Relaxed crystal structures

MnFe2O4 (Pmn21), relaxed in r2SCAN+U:
{"group": "Pmn2_1", "cell": {"a": 6.388, "b": 5.878, "c": 5.288}, "sites": [["Fe", "4b", 0.2521, 0.3406, 0], ["Mn", "2a", 0.5, 0.8402, -0.006], ["O", "4b", 0.275, 0.6288, 0.8504], ["O", "2a", 0, 0.2163, 0.8762], ["O", "2a", 0.5, 0.176, 0.9336]]}

MnFeInO4 (R3m), relaxed in r2SCAN+U:
{"group": "R3m", "cell": {"a": 3.351, "c": 26.5}, "sites": [["In", "3a", 0, 0, 0], ["Fe", "3a", 0, 0, 0.2183], ["Mn", "3a", 0, 0, 0.7844], ["O", "3a", 0, 0, 0.2941], ["O", "3a", 0, 0, 0.1428], ["O", "3a", 0, 0, 0.707], ["O", "3a", 0, 0, 0.8845]]}

MnOs2O6 (R3), relaxed in r2SCAN+U:
{"group": "R3", "cell": {"a": 5.205, "c": 13.199}, "sites": [["Mn", "3a", 0, 0, 0.282], ["Os", "3a", 0, 0, 0.0122], ["Os", "3a", 0, 0, 0.5081], ["O", "9b", 0.0725, 0.3376, 0.0897], ["O", "9b", 0.6676, 0.95, 0.5913]]}

MnTcO3 (R3), relaxed in r2SCAN+U:
{"group": "R3", "cell": {"a": 5.271, "c": 27.853}, "sites": [["Tc", "3a", 0, 0, 0.0502], ["Tc", "3a", 0, 0, 0.1999], ["Tc", "3a", 0, 0, 0.4523], ["Tc", "3a", 0, 0, 0.9492], ["Mn", "3a", 0, 0, 0.3073], ["Mn", "3a", 0, 0, 0.5574], ["Mn", "3a", 0, 0, 0.6998], ["Mn", "3a", 0, 0, 0.8052], ["O", "9b", 0.7226, 0.0146, -0.0007], ["O", "9b", 1.0006, 0.3396, 0.083], ["O", "9b", 0.0445, 0.6954, 0.1642], ["O", "9b", 0.3183, 0.0342, 0.2463]]}

MnTcO3 (R3), relaxed in r2SCAN+U:
{"group": "R3", "cell": {"a": 5.329, "c": 27.87}, "sites": [["Tc", "3a", 0, 0, 0.0502], ["Tc", "3a", 0, 0, 0.1998], ["Tc", "3a", 0, 0, 0.4523], ["Tc", "3a", 0, 0, 0.9479], ["Mn", "3a", 0, 0, 0.3091], ["Mn", "3a", 0, 0, 0.5588], ["Mn", "3a", 0, 0, 0.6991], ["Mn", "3a", 0, 0, 0.8062], ["O", "9b", 0.7283, 0.0158, -0.0011], ["O", "9b", 0.9979, 0.3405, 0.0828], ["O", "9b", 0.0468, 0.6936, 0.1652], ["O", "9b", 0.313, 0.0323, 0.2471]]}

MnFeIn2O6 (P1), relaxed in r2SCAN+U:
{"group": "P1", "cell": {"a": 5.22, "b": 5.302, "c": 5.513, "alpha": 62.1, "beta": 89.7, "gamma": 61.52}, "sites": [["Mn", "1a", 0, 0, 0], ["Fe", "1a", 0.5052, 0.9979, 0.5124], ["In", "1a", 0.287, 0.4308, 0.8678], ["In", "1a", 0.7874, 0.4329, 0.3603], ["O", "1a", 0.1082, 0.1683, 0.1985], ["O", "1a", 0.2089, 0.1657, 0.715], ["O", "1a", 0.3815, 0.487, 0.2193], ["O", "1a", 0.6005, 0.54, 0.6856], ["O", "1a", 0.7237, 0.9153, 0.2022], ["O", "1a", 0.8758, 0.9125, 0.721]]}
